Relaxed point defects in CON2S2 (P212121)

Each is one defect in a periodic cell, named by the atoms that it adds and removes. Nearby atoms may have rearranged, and its site needn't be the most stable one. Unless it was free, the lattice is the bulk crystal's, which may come from another functional.

One interstitial C atom (C13N24O12S24, charge -2), loosely relaxed in r2SCAN+rVV10:
73
Lattice="4.2223 9.3637 0 0 0 10.4155 8.4446 -9.3637 0" pbc="T T T"
S 4.915 -4.102 0.403
S 9.017 -4.398 0.539
S 4.914 5.417 0.543
N 9.079 3.796 0.812
N 4.707 3.928 0.86
N 4.47 8.577 0.94
N 8.731 -5.826 1.025
O 6.173 5.992 1.015
O 10.165 -3.68 1.109
O 5.811 -3.206 1.146
C 0.266 0.177 1.642
N 8.825 0.496 1.644
N 4.748 0.518 1.762
C 9.299 1.547 1.83
C 5.135 1.619 1.781
S 5.797 3.154 1.857
S 9.631 -6.699 2.128
S 5.71 -6.28 2.069
C 8.701 -8.111 2.458
S 6.862 -1.545 3.236
N 4.1 5.645 3.329
S 2.678 -1.507 3.416
C 3.309 -3.059 3.491
C 7.479 -3.091 3.459
C 3.466 6.626 3.451
N 7.875 -4.177 3.611
N 7.95 5.218 3.558
S 10.991 -1.385 3.7
O 10.781 1.699 3.953
S 7.962 -8.241 4.125
O 6.815 1.556 4.078
O 2.812 1.539 4.327
N 7.816 -0.784 4.354
N 3.735 -0.842 4.514
N 12.115 -0.41 4.554
S 7.813 0.696 4.725
S 3.767 0.628 4.94
S 5.68 -5.317 5.621
S 9.983 -5.234 5.61
S 5.702 4.173 5.594
N 5.795 -3.84 6.014
N 10.059 -3.742 5.954
N 5.779 5.644 5.996
O 4.65 3.357 6.211
O 8.977 -6.014 6.327
O 8.831 3.283 6.261
C 9.522 -1.447 6.891
N 5.968 -0.492 6.932
N 9.737 -0.301 6.852
C 5.522 -1.567 7.005
N 1.839 -0.451 7.039
S 4.732 6.398 7.04
C 5.493 7.895 7.017
S 4.832 -3.09 7.136
S 9.054 -3.044 7.078
S 7.773 -7.87 8.393
S 7.879 1.649 8.493
C 7.19 -6.315 8.569
N 6.779 -5.224 8.643
S 3.754 1.645 8.608
C 7.196 3.175 8.647
C 3.029 3.152 8.694
N 2.572 4.225 8.695
N 6.752 4.253 8.713
O 11.879 -1.508 8.875
O 4.027 -1.362 9.364
O 7.959 -1.45 9.39
N 11.015 0.786 9.571
N 6.928 0.892 9.624
N 2.79 0.852 9.7
S 11.134 -0.72 9.868
S 6.991 -0.576 10.043
S 2.961 -0.629 10.055

One interstitial C atom (C13N24O12S24, charge +1, atomic moments summing to 0.7 μB), loosely relaxed in r2SCAN+rVV10:
73
Lattice="4.2223 9.3637 0 0 0 10.4155 8.4446 -9.3637 0" pbc="T T T"
S 4.918 -4.071 0.306
S 5.178 5.357 0.331
S 8.999 -4.003 0.423
N 8.943 -5.521 0.652
N 9.054 3.819 0.707
N 4.971 3.928 0.83
O 6.284 6.13 0.902
O 10.133 -3.294 1.019
O 5.805 -3.213 1.094
S 1.699 3.042 1.47
C 0.976 1.541 1.639
N 0.557 0.467 1.823
N 8.773 0.503 1.781
C 9.202 1.588 1.821
S 5.656 -6.245 1.967
N 4.321 0.752 2.014
C 4.965 1.726 1.993
S 5.862 3.147 1.992
N 4.31 5.822 3.083
C 3.543 6.7 3.126
S 10.953 -1.353 3.246
S 6.797 -1.635 3.336
C 7.455 -3.179 3.438
N 7.893 -4.26 3.484
C 3.253 -2.951 3.53
S 2.449 -1.467 3.456
N 3.733 -4.011 3.587
O 6.636 1.36 4.273
O 10.528 1.566 4.364
N 7.754 -0.93 4.498
N 3.369 -0.645 4.497
N 11.798 -0.637 4.486
O 2.194 1.587 4.644
S 2.349 4.134 4.586
S 7.651 0.535 4.931
S 11.572 0.776 5.017
S 3.448 0.68 5.181
N 10.462 -3.899 5.414
C 1.765 2.747 5.429
S 5.663 -5.224 5.671
S 5.744 4.04 5.664
N 5.691 5.519 6.045
N 5.738 -3.744 6.061
O 4.786 3.127 6.3
O 8.874 3.317 6.331
O 9.581 -6.722 6.443
S 9.311 -3.733 6.571
N 5.563 -0.37 6.82
C 9.596 -2.102 6.891
N 1.531 -0.514 6.943
C 5.277 -1.488 7.001
C 5.325 7.768 7.027
S 4.768 -3.069 7.231
N 9.785 -0.984 7.171
S 4.711 6.213 7.188
N 6.955 -5.248 8.489
S 3.722 1.639 8.532
S 7.885 -7.93 8.628
C 7.301 -6.359 8.586
S 7.815 1.522 8.616
N 6.825 4.187 8.645
C 7.21 3.085 8.652
C 3.107 3.194 8.704
N 2.722 4.291 8.804
O 3.77 -1.446 9.337
O 3.702 7.878 9.44
O 7.845 -1.434 9.606
N 2.72 0.878 9.608
N 11.03 0.786 9.717
N 6.757 0.874 9.729
S 2.756 -0.606 9.976
S 11.084 -0.704 10.078
S 6.813 -0.585 10.192

One interstitial C atom (C13N24O12S24, charge -1, atomic moments summing to 0.7 μB), loosely relaxed in r2SCAN+rVV10:
73
Lattice="4.2223 9.3637 0 0 0 10.4155 8.4446 -9.3637 0" pbc="T T T"
S 4.859 -4.078 0.355
S 4.891 5.41 0.516
S 9.089 -4.256 0.603
N 8.996 3.809 0.733
N 4.678 3.935 0.878
N 4.528 8.7 1.015
N 8.835 -5.679 1.106
O 5.803 -3.239 1.098
O 6.087 6.037 1.082
O 10.229 -3.519 1.169
N 8.839 0.449 1.569
C 0.334 0.313 1.671
C 9.257 1.53 1.709
N 4.685 0.524 1.757
C 5.072 1.624 1.801
S 9.879 3.072 1.933
S 5.728 3.161 1.917
S 1.3 2.81 2.195
C 8.745 -7.941 2.481
S 6.846 -1.576 3.214
S 2.745 -1.568 3.414
C 3.375 -3.12 3.492
C 7.431 -3.13 3.461
N 7.996 5.148 3.538
N 7.808 -4.22 3.633
N 3.984 5.563 3.551
C 3.478 6.613 3.642
S 11.137 -1.274 3.73
S 7.958 -8.093 4.049
O 10.711 1.557 3.953
O 6.784 1.5 4.059
N 7.829 -0.832 4.322
N 12.414 -0.351 4.26
O 2.749 1.46 4.378
N 3.772 -0.884 4.525
S 7.793 0.649 4.695
S 3.748 0.58 4.971
S 9.982 -5.21 5.617
S 5.765 4.079 5.637
S 5.654 -5.342 5.665
N 5.781 -3.864 6.041
N 9.998 -3.714 5.954
N 5.848 5.556 6.017
O 4.682 3.289 6.228
O 9.005 -6.028 6.332
O 8.822 3.25 6.327
N 9.81 -0.324 6.799
C 9.497 -1.444 6.891
N 5.988 -0.508 6.914
C 5.537 -1.58 7.003
N 1.787 -0.492 7.012
S 4.773 6.308 7.036
C 5.5 7.823 7.001
S 8.992 -3.03 7.088
S 4.836 -3.096 7.162
S 7.805 -7.827 8.369
S 7.83 1.632 8.504
C 7.249 -6.265 8.599
S 3.73 1.645 8.582
N 6.865 -5.168 8.715
C 3.003 3.153 8.683
C 7.165 3.163 8.672
N 2.542 4.224 8.698
N 6.731 4.243 8.757
O 11.858 -1.525 8.866
O 4.012 -1.367 9.333
O 7.94 -1.439 9.361
N 11.026 0.805 9.491
N 6.868 0.873 9.626
N 2.762 0.841 9.662
S 11.047 -0.704 9.762
S 2.93 -0.641 10.006
S 6.947 -0.599 10.025

One interstitial O atom (C12N24O13S24, charge +2), loosely relaxed in r2SCAN+rVV10:
73
Lattice="4.2223 9.3637 0 0 0 10.4155 8.4446 -9.3637 0" pbc="T T T"
S 4.95 -3.975 0.324
S 4.854 5.298 0.38
S 9.145 -4.213 0.517
O 10.52 -0.903 0.502
N 9.032 3.914 0.737
N 8.901 -5.707 0.788
N 4.759 3.816 0.777
O 6.031 -3.216 0.949
O 5.955 6.067 0.962
O 10.252 -3.616 1.249
N 8.524 -8.977 1.309
C 0.666 1.367 1.571
S 5.776 -6.212 1.833
N 4.671 0.47 1.768
C 5.126 1.546 1.765
S 5.819 3.073 1.806
C 9.099 1.739 1.906
S 1.416 2.829 1.88
N 8.424 0.789 1.981
S 2.588 -1.698 3.299
C 3.281 -3.221 3.405
S 6.804 -1.622 3.439
N 8.003 -4.204 3.464
C 7.525 -3.138 3.471
S 11.062 -1.675 3.452
N 3.854 5.128 3.519
N 7.956 5.068 3.464
C 3.379 6.196 3.53
O 2.317 1.249 4.055
O 10.816 1.342 4.177
N 3.579 -0.938 4.387
N 12.118 -0.848 4.414
O 6.547 1.331 4.419
N 7.846 -0.876 4.481
S 3.412 0.549 4.735
S 11.954 0.64 4.775
S 7.688 0.587 4.939
S 5.629 -5.323 5.532
S 9.838 -5.288 5.573
S 5.661 4.063 5.628
N 5.728 -3.838 5.918
N 9.989 -3.83 6.019
N 5.774 5.547 6.017
O 8.759 -6.074 6.178
O 8.871 3.231 6.255
O 4.624 3.273 6.286
N 5.784 -0.482 6.891
N 1.566 -0.417 6.874
C 5.404 -1.585 6.951
N 10.231 -0.506 7.018
C 5.417 7.842 6.952
S 4.784 -3.139 7.081
S 9.024 -3.084 7.138
C 9.753 -1.571 7.053
S 4.793 6.292 7.119
S 7.924 -7.623 8.423
S 3.676 1.582 8.451
S 7.865 1.557 8.473
C 7.309 -6.075 8.578
C 2.994 3.108 8.619
C 7.252 3.112 8.633
N 6.884 -4.996 8.719
N 2.533 4.175 8.734
N 6.856 4.207 8.729
O 8.024 -1.436 9.349
O 3.959 -1.401 9.371
O 4.074 8.259 9.465
N 2.755 0.844 9.614
N 6.939 0.859 9.649
N 11.152 1.064 9.578
S 2.921 -0.621 10.043
S 7.047 -0.622 10.063
S 11.54 -0.324 10.141

One interstitial O atom (C12N24O13S24, charge -2), loosely relaxed in r2SCAN+rVV10:
73
Lattice="4.2223 9.3637 0 0 0 10.4155 8.4446 -9.3637 0" pbc="T T T"
S 4.582 -4.095 0.331
S 5.315 5.817 0.402
S 8.93 -4.057 0.49
N 5.325 4.215 0.452
N 8.843 3.782 0.697
N 9.112 -5.546 0.784
O 5.525 -3.224 1.045
O 4.111 6.424 1.125
O 6.56 6.286 1.216
O 9.594 -3.076 1.339
N 0.843 0.456 1.468
C 1.148 1.554 1.712
N 8.89 0.459 1.786
N 4.491 1.021 1.833
C 9.274 1.562 1.788
S 5.634 -6.234 1.855
C 4.98 2.089 1.882
S 1.575 3.149 2.005
S 5.756 3.554 1.962
S 2.886 -1.569 3.113
S 3.554 7.775 3.061
S 6.762 -1.655 3.288
N 7.683 -4.338 3.428
C 7.313 -3.234 3.368
C 3.506 -3.097 3.437
C 3.405 6.183 3.567
N 3.931 -4.148 3.717
O 7.253 -7.789 3.777
N 3.289 5.09 3.961
O 6.809 1.314 4.233
N 7.871 -1.014 4.349
O 2.356 1.398 4.27
N 3.706 -0.792 4.361
N 11.763 -0.879 4.577
S 7.856 0.459 4.777
S 3.472 0.636 4.841
S 11.615 0.608 4.88
S 5.723 4.024 5.432
S 5.78 -5.406 5.619
S 9.606 -5.382 5.709
N 5.798 5.507 5.819
N 5.802 -3.959 6.095
N 9.608 -3.905 6.11
O 9.009 3.037 6.168
O 4.734 3.214 6.154
O 8.727 -6.281 6.463
N 1.702 -0.57 6.922
N 5.934 -0.564 6.864
C 5.477 7.716 6.924
C 5.505 -1.644 6.968
S 4.826 6.172 6.988
N 9.739 -0.581 7.143
S 4.82 -3.169 7.168
C 9.337 -1.674 7.204
S 8.736 -3.23 7.344
N 7.02 4.155 8.329
S 3.804 1.658 8.441
C 7.332 3.044 8.485
S 7.771 -7.999 8.619
S 7.883 1.468 8.578
C 3.109 3.182 8.579
N 2.617 4.238 8.618
C 7.13 -6.465 8.807
N 6.721 -5.372 8.844
O 3.67 7.809 8.966
O 3.955 -1.371 9.26
N 2.809 0.891 9.517
O 7.704 -1.488 9.607
N 11.139 0.595 9.832
N 6.849 0.916 9.753
S 2.888 -0.591 9.9
S 11.273 -0.933 9.988
S 6.789 -0.533 10.237

One interstitial O atom (C12N24O13S24, charge +1, atomic moments summing to 0.7 μB), loosely relaxed in r2SCAN+rVV10:
73
Lattice="4.2223 9.3637 0 0 0 10.4155 8.4446 -9.3637 0" pbc="T T T"
S 4.914 -3.995 0.35
S 4.834 5.245 0.406
S 9.15 -4.176 0.541
O 10.518 -0.889 0.452
N 9.01 3.891 0.746
N 8.899 -5.668 0.803
N 4.755 3.769 0.805
O 5.991 -3.234 0.981
O 5.883 6.064 1.016
N 8.478 -8.919 1.246
O 10.236 -3.559 1.283
C 0.635 1.398 1.558
N 4.681 0.415 1.721
S 5.763 -6.235 1.841
C 5.123 1.494 1.771
C 9.12 1.694 1.891
S 1.383 2.85 1.911
S 5.779 3.035 1.886
N 8.492 0.714 1.967
S 2.621 -1.759 3.23
C 3.293 -3.286 3.399
S 6.847 -1.649 3.407
S 11.142 -1.638 3.388
N 7.997 -4.248 3.481
C 7.545 -3.171 3.48
N 7.938 4.995 3.497
C 3.396 6.205 3.538
N 3.828 5.121 3.582
O 2.291 1.178 3.905
O 10.967 1.408 4.103
N 3.581 -0.97 4.332
O 6.6 1.33 4.337
N 7.849 -0.901 4.5
N 12.113 -0.852 4.477
S 3.389 0.521 4.627
S 11.989 0.638 4.814
S 7.699 0.566 4.922
S 5.687 -5.309 5.592
S 9.883 -5.259 5.627
S 5.69 4.003 5.663
N 5.735 -3.82 5.948
N 9.975 -3.789 6.036
N 5.821 5.49 6.009
O 8.842 -6.073 6.264
O 8.94 3.221 6.307
O 4.604 3.259 6.304
C 5.374 -1.539 6.936
N 1.677 -0.465 6.883
N 5.753 -0.435 6.894
C 5.488 7.807 6.926
S 4.758 -3.093 7.074
C 9.738 -1.528 7.088
N 10.236 -0.472 7.074
S 4.806 6.28 7.056
S 9.003 -3.038 7.152
S 7.89 -7.575 8.411
S 3.67 1.608 8.467
S 7.863 1.575 8.483
C 7.3 -6.019 8.59
C 2.981 3.129 8.639
C 7.253 3.131 8.649
N 6.891 -4.935 8.733
N 6.838 4.219 8.729
N 2.506 4.189 8.754
O 7.886 -1.47 9.263
O 3.924 -1.397 9.399
O 4.102 8.34 9.43
N 2.717 0.852 9.601
N 6.92 0.867 9.645
N 11.132 1.114 9.57
S 2.867 -0.612 10.031
S 6.956 -0.624 10.005
S 11.551 -0.28 10.121

One interstitial O atom (C12N24O13S24, charge -1, atomic moments summing to 0.7 μB), loosely relaxed in r2SCAN+rVV10:
73
Lattice="4.2223 9.3637 0 0 0 10.4155 8.4446 -9.3637 0" pbc="T T T"
S 4.789 -4.128 0.418
S 8.951 -4.03 0.509
S 4.912 5.644 0.498
N 9.124 -5.527 0.78
N 8.991 3.754 0.796
O 3.752 6.493 0.864
N 4.472 4.117 1.037
O 5.8 -3.282 1.06
O 6.171 6.056 1.19
O 9.471 -3.067 1.467
N 0.702 0.451 1.495
N 8.981 0.405 1.733
N 4.65 0.656 1.683
C 1.006 1.552 1.727
C 5.066 1.749 1.702
C 9.407 1.491 1.775
S 5.687 3.305 1.792
S 5.807 -6.318 1.884
S 1.457 3.129 2.066
S 11.726 -1.566 3.101
S 2.749 -1.647 3.155
S 6.844 -1.659 3.291
C 3.423 -3.169 3.389
C 7.358 -3.241 3.49
C 3.469 6.195 3.546
N 7.684 -4.353 3.616
N 3.879 -4.226 3.575
N 3.563 5.072 3.848
O 7.15 -7.841 3.93
O 6.833 1.354 4.094
O 2.445 1.369 4.171
N 3.699 -0.865 4.283
N 7.89 -0.966 4.379
N 11.997 -0.879 4.593
S 7.852 0.524 4.734
S 3.549 0.586 4.731
S 11.887 0.602 4.951
S 9.75 -5.288 5.643
S 5.806 3.967 5.56
S 5.651 -5.358 5.699
N 5.893 5.446 5.94
N 9.795 -3.808 6.029
N 5.707 -3.888 6.102
O 4.796 3.154 6.24
O 8.778 -6.13 6.345
O 8.872 3.145 6.334
N 1.867 -0.578 6.854
N 5.866 -0.502 6.859
C 5.618 7.72 6.908
C 5.432 -1.577 6.993
N 9.808 -0.464 7.044
S 4.916 6.201 7.047
C 9.429 -1.567 7.083
S 4.763 -3.104 7.212
S 8.839 -3.13 7.202
S 7.824 -7.78 8.524
S 7.838 1.528 8.548
S 3.77 1.613 8.488
C 3.07 3.139 8.566
N 2.601 4.207 8.567
C 7.175 -6.249 8.724
C 7.232 3.087 8.674
N 6.861 4.193 8.705
N 6.747 -5.167 8.801
O 3.829 8.074 8.907
O 7.827 -1.534 9.435
O 3.935 -1.401 9.384
N 2.747 0.857 9.548
N 6.895 0.835 9.721
N 11.111 0.81 9.668
S 11.297 -0.709 9.828
S 2.842 -0.612 9.963
S 6.907 -0.636 10.133

One interstitial N atom (C12N25O12S24, charge +1), loosely relaxed in r2SCAN+rVV10:
73
Lattice="4.2223 9.3637 0 0 0 10.4155 8.4446 -9.3637 0" pbc="T T T"
S 9.414 -4.093 0.195
S 5.008 5.411 0.33
N 9.168 -5.514 0.716
S 5.12 -4.208 0.662
N 4.843 3.94 0.715
O 10.507 -3.33 0.794
O 6.046 6.163 1.04
N 5.187 -5.641 1.078
O 6.269 -3.192 1.197
N 8.966 0.319 1.64
N 4.452 0.66 1.724
N 0.398 0.556 1.79
C 9.458 1.356 1.841
C 0.905 1.607 1.812
C 4.994 1.692 1.766
S 1.655 3.109 1.882
S 5.778 3.171 1.857
S 5.988 -6.533 2.155
C 6.827 -2.982 2.482
N 8.133 -3.533 2.763
S 6.335 -1.359 3.03
N 7.158 -4.101 3.315
N 3.975 -4.012 3.296
S 11.155 -1.666 3.3
C 3.402 -2.996 3.375
S 2.577 -1.534 3.398
C 3.335 6.151 3.485
N 3.727 5.056 3.587
N 7.558 -1.072 4.096
O 6.832 1.363 4.163
O 10.96 1.354 4.17
O 2.395 1.504 4.278
N 12.084 -0.926 4.451
N 3.559 -0.767 4.494
S 7.754 0.346 4.675
S 11.984 0.544 4.852
S 3.455 0.705 4.894
S 9.753 -5.263 5.564
S 5.852 4.001 5.604
S 5.634 -5.344 5.717
N 9.804 -3.775 5.928
N 5.899 5.489 5.971
N 5.72 -3.855 6.054
O 8.774 -6.101 6.261
O 4.865 3.176 6.299
O 8.864 3.198 6.411
N 1.619 -0.504 6.916
N 5.904 -0.458 6.9
N 10.028 -0.451 6.906
C 5.467 -1.537 6.991
C 9.573 -1.523 6.977
C 5.475 7.753 6.967
S 8.898 -3.055 7.114
S 4.884 6.187 7.092
S 4.803 -3.065 7.19
S 7.893 -7.734 8.463
S 3.737 1.548 8.512
S 7.92 1.628 8.501
C 3.053 3.081 8.528
N 2.605 4.159 8.512
C 7.259 -6.196 8.68
N 6.84 -5.117 8.835
C 7.472 3.211 8.817
N 7.206 4.328 9.034
O 3.8 7.95 9.248
O 7.914 -1.434 9.326
O 3.861 -1.444 9.507
N 2.67 0.828 9.563
N 6.93 0.919 9.632
N 11.17 0.882 9.609
S 2.754 -0.628 10.02
S 6.929 -0.569 9.978
S 11.251 -0.609 9.953

One interstitial N atom (C12N25O12S24, charge -1), loosely relaxed in r2SCAN+rVV10:
73
Lattice="4.2223 9.3637 0 0 0 10.4155 8.4446 -9.3637 0" pbc="T T T"
N 4.513 4.228 0.028
S 5.336 5.867 0.103
S 4.849 -4.109 0.377
N 3.723 5.084 0.412
S 8.986 -3.989 0.486
N 9.148 -5.479 0.792
N 8.967 3.779 0.766
O 5.875 -3.306 1.044
O 9.661 -3.009 1.332
O 6.111 6.038 1.335
N 4.776 0.291 1.716
N 0.526 0.518 1.661
N 8.881 0.413 1.777
C 9.271 1.513 1.805
C 0.962 1.596 1.765
S 5.703 -6.31 1.912
C 5.218 1.39 1.85
S 1.594 3.141 1.979
S 5.863 2.851 2.065
S 11.093 -1.535 3.263
S 6.773 -1.667 3.437
S 2.695 -1.603 3.385
C 3.214 6.257 3.411
N 7.774 -4.327 3.475
C 7.389 -3.225 3.468
C 3.432 -3.104 3.511
N 3.567 5.15 3.517
N 3.916 -4.164 3.573
O 11.029 1.462 4.14
O 2.492 1.429 4.186
N 12.109 -0.842 4.382
N 7.9 -0.987 4.46
N 3.656 -0.825 4.492
O 6.671 1.254 4.598
S 12.051 0.633 4.784
S 3.558 0.66 4.835
S 7.823 0.452 4.984
S 5.678 3.997 5.421
S 9.704 -5.24 5.502
S 5.698 -5.374 5.631
N 5.759 5.478 5.82
N 9.803 -3.776 5.93
O 4.601 3.228 6.045
O 8.688 -6.074 6.143
N 5.737 -3.909 6.06
O 8.914 3.116 6.231
N 10.122 -0.475 6.934
S 4.689 6.168 6.891
C 5.37 7.7 6.939
C 9.633 -1.533 6.998
N 1.578 -0.581 7.006
N 5.885 -0.57 7.022
S 4.727 -3.162 7.142
S 8.908 -3.04 7.116
C 5.422 -1.64 7.054
N 2.292 4.005 8.302
S 3.716 1.553 8.438
C 2.876 2.997 8.365
S 7.888 -7.749 8.523
S 7.887 1.519 8.523
C 7.245 3.065 8.541
N 6.877 4.169 8.463
C 7.285 -6.19 8.673
N 6.869 -5.103 8.753
O 11.996 -1.451 9.259
O 8.059 -1.42 9.406
O 4.085 -1.314 9.632
N 6.904 0.835 9.67
N 2.84 0.93 9.713
N 11.124 0.92 9.666
S 11.092 -0.573 9.998
S 7.017 -0.633 10.081
S 3.156 -0.428 10.341

One interstitial N atom (C12N25O12S24, charge -3), loosely relaxed in r2SCAN+rVV10:
73
Lattice="4.2223 9.3637 0 0 0 10.4155 8.4446 -9.3637 0" pbc="T T T"
S 4.793 5.321 0.306
S 5.022 -4.081 0.538
S 8.959 -4.256 0.594
N 4.71 3.81 0.606
N 9.086 3.771 0.819
N 8.821 -5.768 0.862
O 5.832 6.074 1.031
O 9.984 -3.532 1.357
O 6.004 -3.365 1.371
N 8.948 0.387 1.402
N 0.389 0.157 1.546
N 4.574 0.451 1.528
C 4.997 1.536 1.601
C 0.734 1.258 1.732
C 9.37 1.444 1.658
S 5.659 3.069 1.744
S 1.301 2.814 2.008
S 9.953 2.978 2.002
S 2.671 -1.725 3.181
C 3.184 -3.307 3.372
S 11.202 -1.757 3.493
N 3.907 4.941 3.47
N 7.737 4.942 3.474
C 3.678 6.077 3.615
S 7.275 -1.49 3.75
O 10.948 1.299 3.837
O 2.513 1.213 3.897
C 8.712 -2.605 4.03
O 6.128 1.634 4.053
N 8.354 -3.834 4.177
N 9.85 -1.946 4.211
N 7.979 -0.13 4.269
N 3.607 -1.039 4.375
N 12.143 -0.921 4.523
S 7.508 1.297 4.474
S 12.052 0.669 4.618
S 3.49 0.468 4.709
S 9.44 -4.924 5.055
S 5.777 -5.135 5.47
O 8.393 -5.826 5.653
N 5.701 -3.645 5.813
S 5.71 4.046 5.793
N 5.772 5.563 6.058
N 10.175 -4.036 6.157
O 9.262 3.326 6.362
O 4.703 3.275 6.537
N 5.805 -0.318 6.83
C 5.438 -1.422 6.922
N 1.632 -0.435 6.855
C 9.605 -1.584 7.014
N 9.903 -0.449 6.995
C 5.412 7.853 6.954
S 4.886 -2.995 7.108
S 4.74 6.325 7.107
S 9.171 -3.186 7.228
S 7.851 -7.7 8.176
C 7.332 -6.128 8.445
S 3.522 1.521 8.489
S 7.911 1.607 8.482
N 6.963 -5.046 8.675
C 2.875 3.048 8.722
C 7.366 3.185 8.653
N 7.016 4.295 8.745
N 2.458 4.118 8.921
O 3.719 7.97 9.104
O 3.791 -1.469 9.221
O 7.821 -1.465 9.355
N 11.193 0.973 9.403
N 2.515 0.73 9.549
N 6.847 0.913 9.557
S 11.204 -0.515 9.787
S 2.668 -0.77 9.877
S 6.829 -0.572 9.948

One interstitial S atom (C12N24O12S25, charge +2), loosely relaxed in r2SCAN+rVV10:
73
Lattice="4.2223 9.3637 0 0 0 10.4155 8.4446 -9.3637 0" pbc="T T T"
S 4.951 -4.184 0.414
S 8.941 -3.895 0.38
S 5.157 5.278 0.48
N 8.642 -5.342 0.793
N 9.087 3.709 0.824
S 3.247 1.033 0.908
O 10.076 -3.249 1.041
N 5.28 3.853 0.995
O 6.02 6.307 1.042
O 5.864 -3.298 1.137
N 4.872 0.976 1.316
N 8.668 -8.791 1.587
C 8.954 -7.663 1.71
N 8.816 0.381 1.719
C 9.287 1.443 1.842
S 9.568 -6.114 1.929
C 5.589 1.693 1.945
S 9.954 2.974 2.037
S 6.198 3.198 2.218
S 11.103 -1.664 3.278
S 6.781 -1.634 3.323
S 2.694 -1.494 3.265
N 3.872 5.129 3.438
C 3.369 6.181 3.368
C 7.478 -3.153 3.48
C 3.283 -3.043 3.529
N 7.942 -4.214 3.619
N 7.915 5.231 3.612
O 2.914 1.548 3.678
O 6.488 1.338 4.175
O 10.915 1.327 4.196
N 7.758 -0.865 4.408
N 12.127 -0.925 4.368
N 3.234 -0.787 4.676
S 11.99 0.541 4.793
S 7.618 0.605 4.796
S 3.315 0.735 4.836
S 5.698 -5.385 5.536
S 9.943 -5.35 5.591
S 5.579 4.229 5.649
N 5.836 -3.907 5.916
N 10.016 -3.881 6.014
O 8.805 3.25 6.148
N 5.611 5.709 6.054
O 8.92 -6.207 6.189
O 4.561 3.384 6.251
N 10.006 -0.477 6.764
C 5.397 -1.615 6.89
C 9.617 -1.571 6.889
N 5.705 -0.487 6.89
S 4.818 -3.186 7.001
S 9.002 -3.123 7.093
S 4.508 6.389 7.112
C 5.48 7.612 7.597
N 1.976 -0.88 7.964
S 7.868 1.706 8.321
S 3.888 1.634 8.42
S 7.805 -7.856 8.481
C 7.225 3.25 8.509
C 7.202 -6.292 8.567
N 6.814 -5.192 8.612
N 6.788 4.329 8.613
C 2.937 2.99 8.661
N 2.341 3.983 8.821
O 7.975 -1.365 9.181
O 3.609 7.849 9.34
O 4.018 -1.765 9.405
N 10.972 0.799 9.541
N 6.953 0.973 9.501
S 2.836 -0.996 9.664
N 3.209 0.661 9.709
S 11.001 -0.677 9.939
S 7.021 -0.509 9.88

One interstitial S atom (C12N24O12S25, charge -2), relaxed in r2SCAN+rVV10:
73
Lattice="4.2223 9.3637 0 0 0 10.4155 8.4446 -9.3637 0" pbc="T T T"
S 9.579 -3.986 0.139
S 5.01 5.145 0.284
S 4.909 -3.963 0.42
S 8.713 -1.417 0.376
N 9.14 -5.4 0.614
N 4.955 3.688 0.726
N 9.109 3.906 0.768
O 10.757 -3.503 0.9
O 5.931 6.044 0.987
O 5.865 -3.157 1.18
N 4.709 0.368 1.74
C 5.181 1.434 1.787
S 5.94 -6.053 1.913
N 0.527 0.638 1.903
C 0.887 1.749 1.855
S 5.853 2.965 1.92
S 1.557 3.273 1.89
C 9.366 1.869 2.176
N 8.807 0.887 2.454
S 2.523 -1.61 3.173
C 3.183 -3.143 3.375
C 7.595 -2.992 3.444
S 6.861 -1.485 3.392
S 11.171 -1.533 3.372
N 8.089 -4.047 3.487
N 7.841 5.145 3.498
N 3.892 5.238 3.511
C 3.416 6.301 3.459
O 2.493 1.53 4.097
N 3.444 -0.846 4.312
O 11.158 1.535 4.347
O 6.535 1.426 4.409
N 12.152 -0.826 4.514
N 7.706 -0.828 4.656
S 3.448 0.623 4.729
S 7.906 -8.727 4.962
S 7.549 0.627 5.109
S 5.744 -5.21 5.526
S 10.044 -5.273 5.599
S 5.734 4.063 5.687
N 10.073 -3.802 6.002
N 5.718 -3.738 5.951
O 8.961 3.265 6.105
N 5.744 5.536 6.092
O 9.001 -6.114 6.203
O 4.723 3.195 6.286
N 5.282 -0.361 6.73
C 5.069 -1.498 6.87
N 10.098 -0.509 6.896
C 9.622 -1.57 6.992
N 1.657 -0.482 6.972
S 4.661 -3.11 7.065
S 8.969 -3.116 7.065
C 5.43 7.81 7.069
S 4.768 6.273 7.215
O 7.364 -1.703 8.3
S 7.862 -7.807 8.518
C 7.198 -6.276 8.591
N 6.748 -5.197 8.59
S 8.029 1.36 8.646
S 3.735 1.523 8.556
C 3.144 3.088 8.606
N 2.791 4.199 8.578
C 7.362 2.877 8.673
N 6.927 3.968 8.662
O 3.703 7.923 9.273
O 3.546 -1.523 9.397
N 6.798 0.518 9.496
S 6.993 -1.047 9.611
N 2.711 0.884 9.695
N 11.312 0.904 9.851
S 2.65 -0.594 10.083
S 11.39 -0.593 10.218
